Relaxed surfaces of NiMgLi2O4 (P2/c)

Miller indices refer to the conventional cell with roughly a = 5.0 Å, b = 5.8 Å, c = 5.0 Å, beta = 109.4°. A slab's termination, or an adsorbate's site, needn't be the most stable one. Unless it was free, the lattice is the bulk crystal's, which may come from another functional.

A (121) slab (24 Li, 12 Mg, 12 Ni and 48 O atoms), relaxed in r2SCAN:
96
Lattice="8.0951 0 0 -0.0977 8.1467 0 0 0 24.8526" pbc="T T F"
Li 0.89 8.082 7.139
O 7.132 0.01 7.184
Mg 7.148 1.972 7.315
Li 3.032 2.163 7.349
O 1.055 2.272 7.287
O 4.803 6.074 7.258
Li 7.027 6.19 7.347
O 2.966 7.902 7.292
Mg 5.042 8.099 7.307
Li 4.989 4.102 7.386
O 7.244 4.053 7.447
O 2.862 4.203 7.359
O 1.124 5.944 7.353
Ni 3.002 6.067 7.426
O 5.068 2.04 7.473
Ni 1.034 4.074 7.464
Li 7.145 0.011 9.216
O 3.014 6.098 9.232
Mg 3.086 0.016 9.321
O 0.859 4.07 9.261
Li 5.061 6.083 9.258
O 5.116 0.175 9.359
Li 1.034 1.976 9.362
Ni 5.098 2.041 9.357
O 6.973 2.161 9.357
O 5.221 3.95 9.372
Li 3.061 4.07 9.428
Ni 7.078 4.055 9.352
O 7.042 5.929 9.364
Mg 0.959 6.163 9.382
O 1.055 0.016 9.55
O 3.216 2.045 9.473
O 7.139 4.07 11.238
O 4.97 2.04 11.274
Ni 1.095 0.015 11.419
O 2.971 0.12 11.389
O 1.221 1.918 11.413
Ni 3.095 2.022 11.386
Li 7.151 2.029 11.396
O 3.049 3.899 11.405
Mg 5.09 4.09 11.415
Mg 7.083 6.113 11.386
O 1.042 6.279 11.409
Li 5.061 8.129 11.357
O 7.316 0 11.532
Li 1.051 4.078 11.472
Li 3.048 6.203 11.518
O 5.047 6.119 11.593
Li 5.144 1.942 13.335
O 3.146 2.026 13.26
O 0.877 8.145 13.321
O 7.151 1.865 13.444
Mg 3.103 4.055 13.438
Li 7.142 4.067 13.381
O 5.144 4.246 13.448
O 6.972 6.227 13.44
Ni 7.097 8.13 13.433
Li 3.132 0.015 13.495
Mg 1.11 2.031 13.467
Li 1.041 6.116 13.456
Ni 5.097 6.123 13.467
O 5.222 8.024 13.463
O 1.054 4.074 13.614
O 3.223 6.105 13.579
O 7.138 8.129 15.303
Li 5.132 4.075 15.425
O 4.977 6.1 15.38
Mg 7.233 1.982 15.471
O 1.151 2.215 15.488
Ni 1.115 4.09 15.501
O 2.972 4.195 15.481
O 1.22 5.983 15.496
Ni 3.095 6.103 15.495
Li 7.159 6.169 15.491
O 3.077 7.97 15.493
Mg 5.106 8.129 15.531
O 5.179 2.046 15.621
Li 3.132 2.062 15.595
O 7.333 4.075 15.591
Li 1.048 8.133 15.637
Ni 5.191 2.078 17.426
O 0.949 4.091 17.406
Ni 7.159 4.071 17.389
O 3.125 6.105 17.38
Mg 3.151 0.046 17.546
Li 1.166 1.954 17.505
O 7.068 2.201 17.499
O 5.331 3.942 17.493
Li 3.204 4.043 17.466
Li 5.161 5.982 17.504
Mg 1.045 6.172 17.537
O 5.227 0.243 17.56
O 3.389 2.07 17.595
O 7.137 5.872 17.566
Li 7.303 0.063 17.714
O 1.061 8.134 17.668

A (10-1) slab (12 Li, 6 Mg, 6 Ni and 24 O atoms), relaxed in r2SCAN:
48
Lattice="5.7618 0 0 0 5.7602 0 0 0 24.7319" pbc="T T F"
O 3.753 0.634 7.153
Li 2.222 5.003 7.193
Mg 5.018 2.192 7.311
O 0.565 3.739 7.27
O 3.735 3.742 7.341
O 0.633 0.654 7.44
Li 2.263 2.025 7.365
Ni 5.014 5.062 7.391
Li 3.574 0.739 9.249
O 5.128 5.127 9.187
Ni 0.713 0.713 9.321
O 2.031 2.029 9.314
Mg 0.725 3.576 9.303
Li 3.568 3.655 9.338
O 5.153 2.039 9.357
O 2.06 5.124 9.474
O 0.762 0.636 11.205
Li 4.981 2.106 11.344
O 3.436 3.727 11.334
Ni 2.112 5.06 11.349
Mg 2.113 2.178 11.353
O 0.788 3.732 11.361
Li 4.993 5.016 11.406
O 3.464 0.637 11.504
O 2.161 5.123 13.228
Li 0.632 0.744 13.326
Ni 3.513 0.7 13.383
O 2.189 2.033 13.398
O 4.837 2.028 13.371
Mg 3.511 3.582 13.379
Li 0.643 3.654 13.387
O 4.862 5.124 13.527
O 3.564 0.636 15.258
Li 2.057 2.106 15.394
Mg 4.899 2.184 15.429
O 0.471 3.721 15.375
O 3.594 3.731 15.418
Ni 4.912 5.047 15.411
O 0.497 0.633 15.545
Li 2.05 5.022 15.483
Ni 0.61 0.698 17.341
O 4.992 5.106 17.292
O 1.89 2.018 17.391
Mg 0.607 3.569 17.421
Li 3.361 3.736 17.367
Li 3.402 0.757 17.539
O 5.06 2.021 17.462
O 1.872 5.127 17.579

A (100) slab (12 Li, 6 Mg, 6 Ni and 24 O atoms), relaxed in r2SCAN with the first 20 atoms held:
48
Lattice="4.9282 0 0 0 5.7602 0 0 0 28.5146" pbc="T T F"
Li 3.7 0.743 11.892
Li 1.236 2.101 11.892
Li 3.7 3.659 11.892
Li 1.236 5.017 11.892
O 1.988 0.638 13.232
O 4.607 2.032 13.16
O 2.142 3.728 13.16
O 4.452 5.122 13.232
Ni 0.416 0.701 14.257
Mg 2.88 2.179 14.257
Mg 0.416 3.581 14.257
Ni 2.88 5.059 14.257
O 3.771 0.638 15.282
O 1.307 5.122 15.282
O 1.153 2.032 15.354
O 3.617 3.728 15.354
Li 2.06 0.743 16.623
Li 4.524 2.101 16.623
Li 2.06 3.659 16.623
Li 4.524 5.017 16.623
Li 0.369 0.79 7.546
Li 2.833 4.97 7.546
O 3.663 0.62 8.468
O 1.302 2.005 8.472
O 3.766 3.755 8.472
O 1.199 5.14 8.468
Ni 2.068 0.71 9.53
Mg 4.491 2.213 9.509
Mg 2.027 3.548 9.509
Ni 4.532 5.05 9.53
O 0.51 0.649 10.546
O 2.974 5.111 10.546
O 2.801 2.03 10.63
O 0.337 3.73 10.63
O 2.975 2.028 17.889
O 0.511 3.733 17.889
O 0.363 0.616 17.97
O 2.827 5.144 17.97
Ni 3.711 0.701 19.01
Mg 1.208 2.149 18.956
Mg 3.672 3.611 18.956
Ni 1.247 5.059 19.01
O 2.144 0.653 19.995
O 4.608 5.107 19.995
O 4.435 2.111 20.103
O 1.97 3.649 20.103
Li 2.81 2.087 20.961
Li 0.345 3.674 20.961

A (111) slab (16 Li, 8 Mg, 8 Ni and 32 O atoms), relaxed in r2SCAN:
64
Lattice="7.5807 0 0 3.3107 6.8773 0 0 0 24.3085" pbc="T T F"
Li 4.179 6.429 6.997
O 7.62 1.193 7.15
Mg 6.621 2.818 7.277
O 5.482 4.546 7.29
Li 6.177 0.336 8.026
O 4.926 2.113 7.962
O 2.995 5.235 8.04
Ni 4.075 3.693 8.077
O 2.49 2.915 8.621
Li 3.524 1.07 8.708
Ni 9.064 4.422 8.727
O 8.076 6.025 8.723
Li 0.949 1.656 8.767
O 7.53 3.468 9.027
Mg 6.306 5.129 9.075
O 1.996 0.011 9.373
Li 5.701 2.288 9.836
O 4.642 4.051 9.755
Mg 3.648 5.868 9.865
O 6.627 0.54 9.968
O 9.441 4.851 10.45
Ni 8.464 6.448 10.544
O 4.1 1.108 10.612
Li 3.042 3.008 10.615
O 6.858 5.581 11.101
Ni 2.5 0.267 11.176
Li 7.897 3.652 11.163
O 1.545 1.89 11.325
Mg 7.367 0.943 11.794
Li 5.283 4.4 11.779
O 4.316 6.165 11.753
O 6.354 2.713 11.983
O 9.016 6.715 12.326
Mg 4.693 1.608 12.514
Li 2.506 5.028 12.529
O 3.474 3.263 12.556
O 2.934 0.661 12.983
Ni 1.978 2.283 13.133
Li 7.473 5.776 13.146
O 8.512 3.848 13.207
O 7.959 1.443 13.696
Li 4.747 6.42 13.694
Ni 6.906 2.98 13.764
O 5.929 4.577 13.859
O 5.432 2.011 14.341
Mg 4.141 3.56 14.443
Li 6.359 0.263 14.473
O 3.147 5.377 14.554
O 2.483 2.54 14.935
Mg 9.064 4.299 15.234
O 7.84 5.96 15.282
Li 3.53 0.895 15.541
Li 0.955 1.481 15.6
O 7.295 3.403 15.586
Ni 6.306 5.006 15.582
O 5.299 6.514 15.687
Ni 3.714 5.735 16.232
O 7.134 0.438 16.346
Li 5.883 2.215 16.283
O 4.794 4.193 16.269
O 9.889 4.882 17.019
Mg 8.749 6.61 17.031
O 4.44 1.357 17.159
Li 3.61 2.999 17.312
